Relaxed surfaces of YMgRhIn3 (Pmma)

Miller indices refer to the conventional cell with roughly a = 8.4 Å, b = 4.3 Å, c = 7.4 Å. A slab's termination, or an adsorbate's site, needn't be the most stable one. Unless it was free, the lattice is the bulk crystal's, which may come from another functional.

A (211) slab with O added as an adsorbate (18 In, 6 Mg, 1 O, 6 Rh and 6 Y atoms), relaxed in RPBE with the first 22 atoms held:
37
Lattice="8.5842 0 0 4.2201 11.3697 0 0 0 22.6075" pbc="T T F"
In 9.421 4.277 6.324
Rh 7.905 2.079 6.648
In 5.085 1.463 6.829
In 11.63 10.72 6.843
Mg 6.382 4.285 7.009
In 7.869 6.922 7.131
Mg 8.608 9.864 7.117
Y 11.224 7.37 7.224
In 5.581 9.071 7.374
Y 1.711 1.183 7.665
In 3.421 4.172 7.957
Rh 5.132 6.421 8.06
In 7.363 1.838 9.232
Rh 9.948 10.935 9.287
Y 9.117 4.86 9.831
In 9.466 8.231 9.79
In 7.177 10.422 9.932
Mg 4.364 1.758 10.054
Mg 6.474 7.443 10.054
In 5.771 4.464 10.176
In 3.482 6.654 10.318
Y 3.831 10.025 10.276
In 1.375 1.627 10.833
Rh 2.985 3.942 10.885
Rh 7.892 8.606 12.008
In 9.616 10.873 12.169
Y 7.072 2.469 12.436
In 7.313 5.96 12.706
In 5.253 8.216 12.857
Mg 4.202 5.26 13.109
Y 10.524 7.713 13.097
In 3.744 2.198 13.184
In 9.817 4.294 13.224
Mg 6.724 10.767 13.158
Rh 0.96 1.605 13.43
In 12.236 10.809 13.849
O 2.531 5.954 14.009

A (211) slab with O added as an adsorbate (18 In, 6 Mg, 1 O, 6 Rh and 6 Y atoms), relaxed in RPBE with the first 22 atoms held:
37
Lattice="8.5842 0 0 4.2201 11.3697 0 0 0 22.6075" pbc="T T F"
In 9.421 4.277 6.324
Rh 7.905 2.079 6.648
In 5.085 1.463 6.829
In 11.63 10.72 6.843
Mg 6.382 4.285 7.009
In 7.869 6.922 7.131
Mg 8.608 9.864 7.117
Y 11.224 7.37 7.224
In 5.581 9.071 7.374
Y 1.711 1.183 7.665
In 3.421 4.172 7.957
Rh 5.132 6.421 8.06
In 7.363 1.838 9.232
Rh 9.948 10.935 9.287
Y 9.117 4.86 9.831
In 9.466 8.231 9.79
In 7.177 10.422 9.932
Mg 4.364 1.758 10.054
Mg 6.474 7.443 10.054
In 5.771 4.464 10.176
In 3.482 6.654 10.318
Y 3.831 10.025 10.276
In 1.377 1.657 10.876
Rh 3.031 3.979 10.908
Rh 7.8 8.496 12.058
In 9.541 10.719 12.143
Y 6.987 2.38 12.442
In 7.395 5.86 12.733
In 5.143 8.173 12.851
Y 10.515 7.479 13.017
In 9.814 4.139 13.097
Mg 4.372 5.063 13.117
Mg 6.661 10.698 13.171
In 3.672 2.1 13.3
Rh 0.865 1.499 13.474
In 12.118 10.754 13.794
O 3.678 6.75 13.892

A (211) slab (18 In, 6 Mg, 6 Rh and 6 Y atoms), relaxed in RPBE with the first 22 atoms held:
36
Lattice="8.5842 0 0 4.2201 11.3697 0 0 0 22.6075" pbc="T T F"
In 9.421 4.277 6.324
Rh 7.905 2.079 6.648
In 5.085 1.463 6.829
In 11.63 10.72 6.843
Mg 6.382 4.285 7.009
In 7.869 6.922 7.131
Mg 8.608 9.864 7.117
Y 11.224 7.37 7.224
In 5.581 9.071 7.374
Y 1.711 1.183 7.665
In 3.421 4.172 7.957
Rh 5.132 6.421 8.06
In 7.363 1.838 9.232
Rh 9.948 10.935 9.287
Y 9.117 4.86 9.831
In 9.466 8.231 9.79
In 7.177 10.422 9.932
Mg 4.364 1.758 10.054
Mg 6.474 7.443 10.054
In 5.771 4.464 10.176
In 3.482 6.654 10.318
Y 3.831 10.025 10.276
Rh 3.001 3.955 10.836
In 1.373 1.673 10.874
Rh 7.819 8.464 12.05
In 9.532 10.722 12.147
Y 7.018 2.336 12.444
In 7.372 5.816 12.736
Y 10.314 7.531 12.882
Mg 4.353 5.021 12.994
In 5.09 7.961 12.989
Mg 6.578 10.605 13.103
In 3.649 2.056 13.286
In 9.901 4.168 13.272
Rh 0.825 1.442 13.456
In 12.12 10.611 13.79
